Relaxed structures from a DFT study of these cases:
- bis(ethylbenzene)molybdenum adsorbed on a full inhibitor layer of butylphosphonic acid (bound by BuPO3H2 + OH* → PC4H10O3* + H2O; 5.4 per nm²) on amorphous Al2O3 with 7.2 OH per nm²
- the reaction [C4H10O3P]* + Mo(PhEt)2 → [C4H10O3P]Mo(PhEt)* + PhEt (Mo(PhEt)2 = bis(ethylbenzene)molybdenum) at a full inhibitor layer of butylphosphonic acid (bound by BuPO3H2 + OH* → PC4H10O3* + H2O; 5.4 per nm²) on amorphous Al2O3 with 7.2 OH per nm²
- the reaction O-H* + Mo(PhEt)2 → O-Mo(PhEt)(PhEt·H)* (Mo(PhEt)2 = bis(ethylbenzene)molybdenum) at a full inhibitor layer of butylphosphonic acid (bound by BuPO3H2 + OH* → PC4H10O3* + H2O; 5.4 per nm²) on amorphous Al2O3 with 7.2 OH per nm²
- bis(ethylbenzene)molybdenum adsorbed on a full inhibitor layer of butylphosphonic acid (bound by BuPO3H2 + OH* → PC4H10O3* + H2O; 5.4 per nm²), less one molecule per cell, on amorphous Al2O3 with 7.2 OH per nm²
- the reaction [C4H10O3P]* + Mo(PhEt)2 → [C4H10O3P]Mo(PhEt)* + PhEt (Mo(PhEt)2 = bis(ethylbenzene)molybdenum) at a full inhibitor layer of butylphosphonic acid (bound by BuPO3H2 + OH* → PC4H10O3* + H2O; 5.4 per nm²), less one molecule per cell, on amorphous Al2O3 with 7.2 OH per nm²
- the reaction O-H* + Mo(PhEt)2 → O-Mo(PhEt)(PhEt·H)* (Mo(PhEt)2 = bis(ethylbenzene)molybdenum) at a full inhibitor layer of butylphosphonic acid (bound by BuPO3H2 + OH* → PC4H10O3* + H2O; 5.4 per nm²), less one molecule per cell, on amorphous Al2O3 with 7.2 OH per nm²

They can include metastable forms and reference structures, such as a clean host or a free molecule. Learned potentials proposed many of the starting structures, and made any amorphous part.

A slab (Al36C36H79MoO71P5), relaxed in r2SCAN+rVV10 with the first 52 atoms held:
228
Lattice="10.3634 0 0 -0.0736 10.699 0 0 0 37.5" pbc="T T F"
H 0.559 4.656 6
H 9.607 0.713 6.199
H 5.632 10.403 6.731
O 0.467 5.129 6.829
O 9.748 10.666 6.761
H 9.216 6.821 7.071
O 5.081 10.394 7.52
H 5.85 3.325 7.611
H 1.074 0.032 7.696
O 8.667 6.339 7.703
O 9.895 2.857 7.856
O 7.309 9.059 7.923
O 7.394 1.112 8.008
O 5.21 2.731 8.013
O 2.407 3.369 8.13
Al 9.449 4.684 8.081
Al 1.776 5.05 8.104
O 2.843 6.349 8.106
Al 8.641 10.293 8.097
O 1.708 0.529 8.281
Al 1.059 2.227 8.485
Al 5.694 1.061 8.626
O 7.882 4.029 8.639
O 9.609 8.793 8.656
Al 8.473 2.212 8.85
Al 5.698 9.097 8.78
Al 8.071 7.672 8.858
O 3.776 9.044 9.201
Al 3.864 3.176 9.336
O 0.419 4.942 9.326
O 9.387 0.712 9.424
Al 3.141 7.388 9.432
O 4.031 1.361 9.509
O 6.329 7.542 9.528
Al 2.936 10.63 9.5
O 5.972 10.427 9.972
Al 6.879 4.149 10.114
O 0.801 2.328 10.245
O 5.134 4.168 10.174
Al 10.305 8.272 10.16
O 1.593 7.613 10.329
O 9.011 7.104 10.36
O 7.605 2.534 10.503
O 2.728 4.054 10.619
Al 0.226 0.58 10.739
O 4.096 6.629 10.674
Al 0.954 4.024 10.782
O 1.936 10.629 10.955
O 7.274 5.504 11.122
Al 5.875 6.843 11.183
O 9.971 9.604 11.252
Al 4.009 4.947 11.604
Al 8.913 5.923 11.705
Al 5.866 10.231 11.697
O 10.04 4.515 11.928
Al 8.254 1.916 12.028
Al 2.001 7.264 12.104
O 6.246 8.495 12.173
O 9.902 1.352 12.271
O 4.412 0.179 12.372
O 7.184 0.536 12.533
O 4.596 3.427 12.569
O 2.466 5.609 12.61
O 5.244 5.898 12.626
O 0.304 7.45 12.685
Al 2.54 10.344 12.659
Al 10.087 9.152 12.912
Al 4.14 1.822 13.137
O 7.79 3.242 13.124
O 2.784 8.546 13.076
O 2.46 1.466 13.326
Al 6.097 3.556 13.546
O 8.612 5.965 13.465
O 0.892 10.274 13.478
Al 0.727 1.326 13.837
Al 6.999 8.541 13.805
Al 9.374 4.321 13.868
O 8.725 8.644 13.862
Al 6.868 0.783 14.298
O 5.562 1.946 14.254
Al 2.151 5.309 14.343
Al 5.026 6.113 14.322
O 10.253 2.791 14.435
Al 9.822 6.981 14.397
O 0.431 5.419 14.61
O 6.212 9.877 14.704
O 5.924 4.697 14.832
O 3.39 6.588 14.847
O 6.213 7.32 14.805
O 3.026 3.974 15.087
O 0.858 8.078 15.137
Al 2.658 8.24 15.062
O 8.246 1.05 15.24
O 3.457 9.938 15.236
O 8.348 4.037 15.629
H 2.791 10.58 15.573
O 1.097 0.722 15.708
Al 9.073 2.467 15.745
H 6.527 7.149 15.72
O 8.994 7.178 16.038
H 0.53 8.347 16.006
Al 5.09 9.916 16.072
H 8.821 10.474 16.181
Al 6.661 4.357 16.443
P 3.46 3.597 16.541
O 3.379 2.056 16.616
H 4.294 1.535 16.733
O 9.499 10.156 16.843
O 5.385 0.697 16.896
O 4.845 4.076 16.931
O 2.747 8.096 16.943
P 0.276 0.621 16.984
O 5.195 8.481 17.033
H 9.341 4.637 17.08
O 7.048 6.015 17.069
O 9.907 1.96 17.226
H 1.274 3.81 17.262
P 8.487 6.52 17.301
H 2.163 5.322 17.523
C 2.212 4.235 17.636
H 5.592 1.006 17.828
O 7.168 3.303 17.8
O 9.432 5.347 17.754
P 3.982 7.897 17.874
H 1.459 9.838 18.255
C 1.153 0.149 18.445
O 4.234 6.52 18.36
H 7.933 8.5 18.456
H 2.016 0.81 18.562
C 8.52 7.61 18.7
H 9.561 7.932 18.821
H 3.593 10.048 18.825
H 5.208 4.968 18.968
H 2.918 2.851 19.145
C 2.434 3.834 19.096
O 5.559 1.888 19.157
P 6.449 3.091 19.159
C 3.809 9.06 19.241
H 0.399 3.196 19.337
H 9.57 10.413 19.455
O 5.743 4.44 19.6
H 3.134 4.533 19.558
H 5.904 9.465 19.572
C 0.246 0.177 19.686
H 6.928 6.723 19.847
H 2.932 8.757 19.821
H 0.035 1.216 19.946
C 1.137 3.785 19.892
H 0.708 4.792 19.969
C 7.998 6.913 19.96
H 8.473 5.931 20.059
H 8.48 3.709 20.247
C 5.023 9.18 20.16
H 8.177 1.975 20.302
C 7.707 2.956 20.432
H 5.246 8.205 20.609
H 0.859 9.088 20.665
H 4.662 0.492 20.757
C 0.795 10.162 20.88
H 1.827 10.502 21.011
H 7.865 8.732 21.086
H 1.864 2.223 21.203
C 8.269 7.724 21.216
C 4.781 10.23 21.243
C 1.364 3.195 21.275
H 2.195 6.267 21.26
H 9.349 7.834 21.353
H 6.907 0.05 21.704
H 0.427 3.048 21.816
C 7.119 3.093 21.839
H 3.877 9.964 21.795
H 6.272 2.407 21.944
H 1.995 3.848 21.881
H 6.713 4.101 21.959
H 9.312 10.214 22.023
C 1.946 6.68 22.232
C 0.017 10.385 22.169
C 5.94 10.378 22.215
H 3.673 7.986 22.284
H 6.574 7.002 22.351
H 0.219 0.712 22.523
H 0.172 5.457 22.509
C 7.66 7.083 22.454
H 8.054 6.074 22.607
H 8.599 1.832 22.75
H 6.196 9.425 22.685
H 4.081 3.673 22.805
C 2.781 7.67 22.81
C 8.139 2.808 22.934
H 8.95 3.544 22.87
C 0.804 6.226 22.939
H 5.773 0.387 23.011
H 0.358 9.71 22.956
H 2.801 0.238 23.403
H 7.875 7.663 23.355
H 5.578 5.492 23.61
C 3.912 4.117 23.781
C 2.492 8.219 24.09
H 2.154 2.919 24.223
C 4.761 5.152 24.236
C 0.501 6.762 24.215
C 7.539 2.837 24.332
Mo 2.639 5.952 24.274
H 4.362 9.215 24.278
H 6.743 2.095 24.433
C 2.881 0.006 24.467
C 2.823 3.693 24.581
H 7.096 3.81 24.551
C 3.354 9.292 24.693
H 9.996 6.407 24.76
C 1.344 7.747 24.786
H 1.886 0.114 24.904
H 3.534 0.751 24.925
H 8.292 2.629 25.094
H 5.795 7.456 25.151
C 4.557 5.764 25.503
C 2.602 4.297 25.844
H 1.119 8.148 25.769
H 3.442 9.111 25.768
H 7.321 5.626 25.908
C 5.507 6.818 25.993
C 3.472 5.317 26.302
H 1.763 3.984 26.456
C 6.764 6.224 26.632
H 4.993 7.461 26.713
H 7.425 7.012 26.999
H 3.29 5.791 27.261
H 6.507 5.574 27.471

A slab (Al36C36H79MoO71P5), relaxed in r2SCAN+rVV10 with the first 52 atoms held:
228
Lattice="10.3634 0 0 -0.0736 10.699 0 0 0 37.5" pbc="T T F"
H 0.559 4.656 6
H 9.607 0.713 6.199
H 5.632 10.403 6.731
O 0.467 5.129 6.829
O 9.748 10.666 6.761
H 9.216 6.821 7.071
O 5.081 10.394 7.52
H 5.85 3.325 7.611
H 1.074 0.032 7.696
O 8.667 6.339 7.703
O 9.895 2.857 7.856
O 7.309 9.059 7.923
O 7.394 1.112 8.008
O 5.21 2.731 8.013
O 2.407 3.369 8.13
Al 9.449 4.684 8.081
Al 1.776 5.05 8.104
O 2.843 6.349 8.106
Al 8.641 10.293 8.097
O 1.708 0.529 8.281
Al 1.059 2.227 8.485
Al 5.694 1.061 8.626
O 7.882 4.029 8.639
O 9.609 8.793 8.656
Al 8.473 2.212 8.85
Al 5.698 9.097 8.78
Al 8.071 7.672 8.858
O 3.776 9.044 9.201
Al 3.864 3.176 9.336
O 0.419 4.942 9.326
O 9.387 0.712 9.424
Al 3.141 7.388 9.432
O 4.031 1.361 9.509
O 6.329 7.542 9.528
Al 2.936 10.63 9.5
O 5.972 10.427 9.972
Al 6.879 4.149 10.114
O 0.801 2.328 10.245
O 5.134 4.168 10.174
Al 10.305 8.272 10.16
O 1.593 7.613 10.329
O 9.011 7.104 10.36
O 7.605 2.534 10.503
O 2.728 4.054 10.619
Al 0.226 0.58 10.739
O 4.096 6.629 10.674
Al 0.954 4.024 10.782
O 1.936 10.629 10.955
O 7.274 5.504 11.122
Al 5.875 6.843 11.183
O 9.971 9.604 11.252
Al 4.009 4.947 11.604
Al 8.917 5.914 11.694
Al 5.874 10.232 11.698
O 10.047 4.513 11.931
Al 8.257 1.925 12.021
Al 1.996 7.249 12.104
O 6.249 8.491 12.164
O 9.906 1.37 12.266
O 4.412 0.181 12.364
O 7.2 0.541 12.522
O 4.585 3.437 12.586
O 2.47 5.597 12.642
O 5.249 5.902 12.636
O 0.306 7.448 12.687
Al 2.533 10.363 12.66
Al 10.094 9.159 12.914
Al 4.146 1.819 13.126
O 7.759 3.243 13.1
O 2.763 8.551 13.062
O 2.455 1.5 13.297
O 8.616 5.972 13.442
O 0.883 10.301 13.484
Al 6.083 3.564 13.563
Al 0.716 1.369 13.833
Al 6.995 8.527 13.8
O 8.719 8.652 13.845
Al 9.334 4.31 13.89
Al 6.912 0.801 14.285
O 5.565 1.934 14.258
Al 5.017 6.13 14.332
Al 2.163 5.311 14.39
Al 9.797 6.991 14.384
O 10.21 2.79 14.474
O 0.439 5.442 14.681
O 6.207 9.898 14.656
O 6.18 7.344 14.836
O 5.871 4.695 14.865
O 3.374 6.626 14.854
Al 2.612 8.283 15.007
O 0.808 8.117 15.127
O 3.398 10.016 15.133
O 3.058 4.027 15.241
O 8.25 1.069 15.287
O 8.347 4.126 15.498
H 2.706 10.639 15.486
O 1.233 0.791 15.678
H 6.009 7.656 15.768
Al 8.984 2.539 15.859
H 0.447 8.552 15.914
Al 5.015 9.983 15.947
O 8.88 7.149 15.971
H 8.913 10.548 16.222
Al 6.741 4.359 16.406
P 3.526 3.649 16.68
O 3.42 2.116 16.815
H 10.184 5.202 16.789
O 9.652 10.216 16.815
H 4.322 1.558 16.942
O 2.748 8.233 16.883
O 5.208 8.512 16.87
O 5.316 0.638 16.961
P 0.413 0.695 16.955
O 4.953 4.059 17.056
O 10.032 2.018 17.209
O 7.215 5.803 17.342
P 8.58 6.492 17.296
O 7.353 2.922 17.37
H 1.381 3.838 17.534
H 2.245 5.401 17.585
O 9.758 5.475 17.625
H 5.989 0.617 17.702
C 2.322 4.333 17.801
P 4.001 7.929 17.758
O 4.244 6.529 18.137
H 1.532 9.891 18.263
C 1.35 0.249 18.389
H 2.282 0.817 18.363
H 7.9 8.455 18.405
H 9.624 8.158 18.548
H 5.308 3.471 18.62
C 8.642 7.677 18.616
O 7.135 0.846 18.83
P 7.13 2.336 18.808
H 3.861 10.055 18.844
H 1.447 6.668 19.19
C 3.903 9.017 19.187
O 5.744 2.923 19.314
H 9.305 3.023 19.285
C 2.63 4.109 19.281
H 2.695 3.032 19.478
H 3.605 4.547 19.512
H 9.949 0.054 19.637
H 2.936 8.796 19.646
C 0.587 0.496 19.695
H 0.445 1.573 19.819
H 5.967 9.169 19.808
C 8.377 3.072 19.858
H 0.583 4.395 19.9
H 8.117 4.13 19.96
C 8.432 7.065 19.998
H 9.085 6.194 20.121
H 7.401 6.705 20.085
C 1.58 4.739 20.197
C 1.623 6.262 20.19
C 5.004 8.871 20.236
H 2.602 6.616 20.522
H 5.09 7.82 20.536
H 1.386 9.561 20.778
H 2.362 0.355 20.885
H 0.862 6.681 20.852
C 1.273 10.645 20.895
H 9.76 8.432 20.978
H 8.086 8.944 20.973
H 4.682 0.089 21.119
H 8.754 1.344 21.07
C 8.732 8.07 21.101
C 8.535 2.403 21.22
H 1.752 4.384 21.219
C 4.694 9.746 21.451
H 6.473 2.021 21.717
H 9.418 2.834 21.708
H 3.603 3.014 21.808
H 3.709 9.465 21.843
C 7.34 2.533 22.149
C 0.697 0.234 22.24
H 7.049 3.586 22.23
H 6.702 9.989 22.223
H 9.968 10.539 22.285
H 0.649 1.307 22.441
H 4.895 5.036 22.481
C 8.559 7.471 22.487
H 7.551 7.068 22.612
C 5.72 9.658 22.567
H 9.263 6.651 22.653
C 3.913 3.134 22.84
H 1.51 6.351 22.902
H 5.821 8.633 22.933
H 0.171 4.242 23.009
H 1.191 10.47 23.048
C 4.659 4.276 23.222
H 8.72 8.211 23.275
H 5.439 10.292 23.411
H 7.953 0.922 23.464
H 3.014 1.276 23.512
C 7.643 1.969 23.529
C 3.595 2.144 23.801
C 1.438 5.8 23.834
C 0.685 4.602 23.893
H 3.239 7.741 23.899
H 8.455 2.524 24.003
H 7.782 4.94 24.032
H 6.772 2.023 24.182
H 5.765 6.45 24.273
Mo 2.828 4.164 24.581
C 5.096 4.448 24.561
H 1.081 8.817 24.693
C 2.862 7.597 24.917
C 7.429 5.274 25.009
C 5.939 5.622 24.968
C 2.118 6.293 24.98
C 4.019 2.302 25.141
H 0.07 2.933 25.142
C 0.619 3.867 25.1
H 2.511 9.726 25.204
H 8.031 6.135 25.305
C 1.977 8.779 25.315
C 4.76 3.449 25.517
H 3.736 7.553 25.573
H 7.619 4.466 25.719
H 3.764 1.554 25.885
H 5.619 5.969 25.955
C 1.296 4.343 26.25
C 2.028 5.555 26.188
H 1.654 8.691 26.354
H 5.075 3.576 26.548
H 2.555 5.91 27.068
H 1.26 3.779 27.174

A slab (Al36C20H59O71P5), relaxed in r2SCAN+rVV10 with the first 52 atoms held:
191
Lattice="10.3634 0 0 -0.0736 10.699 0 0 0 32.5" pbc="T T F"
H 0.559 4.656 6
H 9.607 0.713 6.199
H 5.632 10.403 6.731
O 0.467 5.129 6.829
O 9.748 10.666 6.761
H 9.216 6.821 7.071
O 5.081 10.394 7.52
H 5.85 3.325 7.611
H 1.074 0.032 7.696
O 8.667 6.339 7.703
O 9.895 2.857 7.856
O 7.309 9.059 7.923
O 7.394 1.112 8.008
O 5.21 2.731 8.013
O 2.407 3.369 8.13
Al 9.449 4.684 8.081
Al 1.776 5.05 8.104
O 2.843 6.349 8.106
Al 8.641 10.293 8.097
O 1.708 0.529 8.281
Al 1.059 2.227 8.485
Al 5.694 1.061 8.626
O 7.882 4.029 8.639
O 9.609 8.793 8.656
Al 8.473 2.212 8.85
Al 5.698 9.097 8.78
Al 8.071 7.672 8.858
O 3.776 9.044 9.201
Al 3.864 3.176 9.336
O 0.419 4.942 9.326
O 9.387 0.712 9.424
Al 3.141 7.388 9.432
O 4.031 1.361 9.509
O 6.329 7.542 9.528
Al 2.936 10.63 9.5
O 5.972 10.427 9.972
Al 6.879 4.149 10.114
O 0.801 2.328 10.245
O 5.134 4.168 10.174
Al 10.305 8.272 10.16
O 1.593 7.613 10.329
O 9.011 7.104 10.36
O 7.605 2.534 10.503
O 2.728 4.054 10.619
Al 0.226 0.58 10.739
O 4.096 6.629 10.674
Al 0.954 4.024 10.781
O 1.936 10.629 10.955
O 7.274 5.504 11.122
Al 5.875 6.843 11.183
O 9.971 9.604 11.252
Al 4.009 4.947 11.604
Al 8.917 5.914 11.693
Al 5.873 10.231 11.698
O 10.048 4.514 11.932
Al 8.257 1.923 12.02
Al 1.998 7.25 12.106
O 6.248 8.49 12.163
O 9.905 1.369 12.266
O 4.411 0.18 12.366
O 7.198 0.539 12.519
O 4.583 3.437 12.588
O 2.472 5.597 12.647
O 5.25 5.901 12.634
O 0.308 7.449 12.687
Al 2.532 10.364 12.661
Al 10.096 9.16 12.914
Al 4.146 1.818 13.128
O 7.758 3.244 13.095
O 2.764 8.554 13.065
O 2.455 1.5 13.303
O 8.619 5.974 13.44
O 0.883 10.303 13.486
Al 6.084 3.564 13.561
Al 0.715 1.369 13.838
Al 6.996 8.525 13.798
O 8.72 8.653 13.843
Al 9.336 4.309 13.885
Al 6.912 0.798 14.282
O 5.566 1.933 14.258
Al 5.018 6.132 14.33
Al 2.165 5.314 14.397
Al 9.798 6.994 14.383
O 10.212 2.792 14.474
O 0.441 5.446 14.687
O 6.206 9.896 14.654
O 6.188 7.339 14.835
O 5.867 4.694 14.863
O 3.378 6.628 14.855
Al 2.611 8.284 15.014
O 0.807 8.122 15.124
O 3.4 10.016 15.147
O 8.259 1.067 15.27
O 3.052 4.033 15.263
O 8.346 4.129 15.482
H 2.706 10.64 15.496
O 1.234 0.788 15.69
H 6.01 7.653 15.766
Al 8.976 2.541 15.859
H 0.444 8.556 15.912
Al 5.021 9.98 15.95
O 8.883 7.155 15.973
H 8.908 10.545 16.206
Al 6.749 4.359 16.397
P 3.537 3.646 16.692
H 10.221 5.211 16.727
O 3.444 2.107 16.809
O 9.641 10.211 16.806
O 2.733 8.222 16.889
O 5.195 8.496 16.856
O 5.35 0.624 16.974
P 0.4 0.69 16.958
H 4.341 1.567 16.952
O 4.964 4.062 17.061
O 10.024 2.016 17.207
O 7.366 2.903 17.334
P 8.612 6.473 17.291
O 7.245 5.785 17.351
H 1.402 3.81 17.59
O 9.797 5.453 17.576
H 6.032 0.595 17.698
H 2.26 5.376 17.654
C 2.347 4.304 17.844
P 3.99 7.931 17.762
O 4.233 6.538 18.167
H 1.511 9.89 18.281
C 1.312 0.243 18.409
H 2.236 0.825 18.408
H 7.954 8.41 18.462
H 5.329 3.433 18.601
C 8.693 7.623 18.643
H 9.678 8.098 18.589
O 7.246 0.85 18.838
P 7.175 2.335 18.786
H 3.759 10.071 18.78
C 3.922 9.059 19.16
O 5.76 2.858 19.276
H 9.339 3.031 19.29
C 2.702 4.047 19.309
H 1.391 6.59 19.393
H 2.804 2.969 19.475
H 3.669 4.507 19.524
H 6.029 9.364 19.52
H 9.876 0.04 19.614
C 0.518 0.467 19.703
H 8.144 4.247 19.696
H 3.026 8.786 19.726
H 0.383 1.542 19.849
C 8.382 3.184 19.794
H 0.666 4.272 19.991
C 8.479 6.956 20.001
H 9.148 6.094 20.096
H 7.453 6.576 20.059
C 5.138 9.072 20.084
C 1.666 4.619 20.277
C 1.681 6.141 20.347
H 5.316 8.068 20.485
H 2.685 6.501 20.586
H 4.755 0.348 20.776
H 1.277 9.501 20.777
H 2.258 0.287 20.946
C 1.167 10.584 20.911
H 8.118 8.798 21.037
H 0.993 6.506 21.113
H 9.783 8.261 21.087
C 8.747 7.912 21.153
C 4.92 10.072 21.218
H 8.64 1.705 21.338
C 8.455 2.781 21.264
H 1.865 4.212 21.275
H 6.973 10.618 21.604
H 6.365 2.561 21.745
H 9.332 3.272 21.703
H 4.038 9.767 21.794
H 6.968 4.193 21.918
C 7.225 3.141 22.09
C 0.535 0.165 22.229
C 6.11 10.229 22.15
H 9.805 10.471 22.224
H 0.474 1.238 22.422
C 8.506 7.262 22.507
H 9.148 6.387 22.64
H 7.471 6.925 22.601
H 6.392 9.275 22.603
H 5.96 0.228 22.96
H 0.992 10.404 23.065
H 8.709 7.953 23.328
C 7.459 2.898 23.574
H 7.741 1.858 23.759
H 8.267 3.53 23.953
H 6.565 3.111 24.164

A slab (Al36C20H59O71P5), relaxed in r2SCAN+rVV10 with the first 52 atoms held:
191
Lattice="10.3634 0 0 -0.0736 10.699 0 0 0 32.5" pbc="T T F"
H 0.559 4.656 6
H 9.607 0.713 6.199
H 5.632 10.403 6.731
O 0.467 5.129 6.829
O 9.748 10.666 6.761
H 9.216 6.821 7.071
O 5.081 10.394 7.52
H 5.85 3.325 7.611
H 1.074 0.032 7.696
O 8.667 6.339 7.703
O 9.895 2.857 7.856
O 7.309 9.059 7.923
O 7.394 1.112 8.008
O 5.21 2.731 8.013
O 2.407 3.369 8.13
Al 9.449 4.684 8.081
Al 1.776 5.05 8.104
O 2.843 6.349 8.106
Al 8.641 10.293 8.097
O 1.708 0.529 8.281
Al 1.059 2.227 8.485
Al 5.694 1.061 8.626
O 7.882 4.029 8.639
O 9.609 8.793 8.656
Al 8.473 2.212 8.85
Al 5.698 9.097 8.78
Al 8.071 7.672 8.858
O 3.776 9.044 9.201
Al 3.864 3.176 9.336
O 0.419 4.942 9.326
O 9.387 0.712 9.424
Al 3.141 7.388 9.432
O 4.031 1.361 9.509
O 6.329 7.542 9.528
Al 2.936 10.63 9.5
O 5.972 10.427 9.972
Al 6.879 4.149 10.114
O 0.801 2.328 10.245
O 5.134 4.168 10.174
Al 10.305 8.272 10.16
O 1.593 7.613 10.329
O 9.011 7.104 10.36
O 7.605 2.534 10.503
O 2.728 4.054 10.619
Al 0.226 0.58 10.739
O 4.096 6.629 10.674
Al 0.954 4.024 10.781
O 1.936 10.629 10.955
O 7.274 5.504 11.122
Al 5.875 6.843 11.183
O 9.971 9.604 11.252
Al 4.009 4.947 11.604
Al 8.912 5.922 11.703
Al 5.87 10.233 11.698
O 10.039 4.515 11.927
Al 8.255 1.918 12.029
Al 2.002 7.263 12.106
O 6.245 8.498 12.178
O 9.902 1.352 12.27
O 4.415 0.178 12.374
O 7.188 0.537 12.539
O 4.594 3.428 12.573
O 2.465 5.606 12.612
O 5.245 5.898 12.625
O 0.306 7.453 12.69
Al 2.542 10.343 12.656
Al 10.086 9.154 12.911
Al 4.142 1.821 13.138
O 7.788 3.242 13.126
O 2.788 8.545 13.077
O 2.462 1.466 13.322
Al 6.095 3.556 13.549
O 8.611 5.968 13.461
O 0.895 10.273 13.471
Al 0.727 1.327 13.831
Al 6.998 8.549 13.81
Al 9.371 4.324 13.868
O 8.724 8.65 13.861
Al 6.877 0.789 14.306
O 5.563 1.945 14.257
Al 2.148 5.305 14.348
Al 5.027 6.112 14.321
O 10.25 2.792 14.426
Al 9.821 6.983 14.395
O 0.428 5.422 14.611
O 6.216 9.886 14.717
O 5.922 4.699 14.834
O 3.39 6.583 14.845
O 6.204 7.327 14.807
O 3.004 3.97 15.112
O 0.863 8.076 15.146
Al 2.664 8.237 15.063
O 3.459 9.937 15.24
O 8.242 1.06 15.269
O 8.353 4.047 15.627
H 2.788 10.581 15.565
O 1.095 0.723 15.682
Al 9.081 2.479 15.75
H 6.492 7.187 15.733
O 8.977 7.181 16.026
H 0.542 8.333 16.021
Al 5.088 9.929 16.081
H 8.829 10.497 16.248
Al 6.658 4.353 16.444
O 3.351 2.049 16.637
P 3.448 3.59 16.563
H 4.269 1.527 16.756
O 5.357 0.704 16.922
O 4.845 4.05 16.927
O 2.772 8.083 16.945
O 9.523 10.193 16.899
P 0.31 0.654 16.981
O 5.217 8.496 17.04
H 9.336 4.65 17.054
O 7.047 6.007 17.084
O 9.954 1.999 17.219
H 1.258 3.92 17.291
P 8.483 6.524 17.296
H 2.27 5.352 17.565
C 2.226 4.264 17.669
O 9.436 5.353 17.737
O 7.169 3.272 17.779
H 5.568 1.018 17.853
P 4.014 7.869 17.864
O 4.292 6.479 18.293
H 1.444 9.861 18.303
C 1.249 0.218 18.415
H 2.174 0.798 18.399
H 7.869 8.474 18.46
C 8.551 7.644 18.67
H 9.564 8.061 18.675
H 5.267 5.019 18.937
H 3.606 9.975 18.899
P 6.456 3.096 19.148
C 2.409 3.845 19.129
O 5.54 1.913 19.18
H 2.395 2.753 19.193
H 1.238 6.45 19.265
C 3.824 8.971 19.276
H 3.392 4.156 19.483
O 5.794 4.476 19.567
H 5.906 9.391 19.637
H 9.773 10.653 19.643
C 0.452 0.466 19.701
H 0.347 4.153 19.677
H 0.232 1.535 19.782
H 2.941 8.636 19.83
H 7.182 6.658 20.017
C 8.231 6.967 20.003
C 1.339 4.424 20.053
H 8.824 6.052 20.098
H 8.527 3.665 20.172
C 1.436 5.937 20.21
C 5.032 9.06 20.21
H 8.143 1.952 20.334
C 7.724 2.961 20.411
H 2.44 6.224 20.534
H 5.269 8.069 20.612
C 1.204 0.002 20.941
H 4.556 0.312 20.895
H 2.198 0.459 20.948
H 0.718 6.304 20.948
H 1.293 9.619 20.884
H 1.444 3.953 21.037
H 9.593 8.168 21.149
H 7.961 8.805 21.082
C 8.535 7.879 21.183
C 4.772 10.054 21.341
H 6.88 0.006 21.685
C 7.171 3.219 21.814
H 6.83 4.257 21.872
H 3.92 9.701 21.934
H 6.285 2.595 21.979
C 0.468 0.345 22.226
C 5.97 10.281 22.249
H 9.762 10.591 22.242
H 0.342 1.425 22.324
C 8.222 7.212 22.514
H 8.807 6.296 22.639
H 7.166 6.937 22.573
H 9.104 3.523 22.702
H 6.31 9.351 22.711
H 8.476 1.896 22.888
C 8.191 2.952 22.912
H 5.803 0.283 23.051
H 0.937 10.689 23.104
H 8.445 7.869 23.357
C 7.662 3.31 24.294
H 7.406 4.37 24.352
H 6.76 2.738 24.525
H 8.398 3.098 25.072
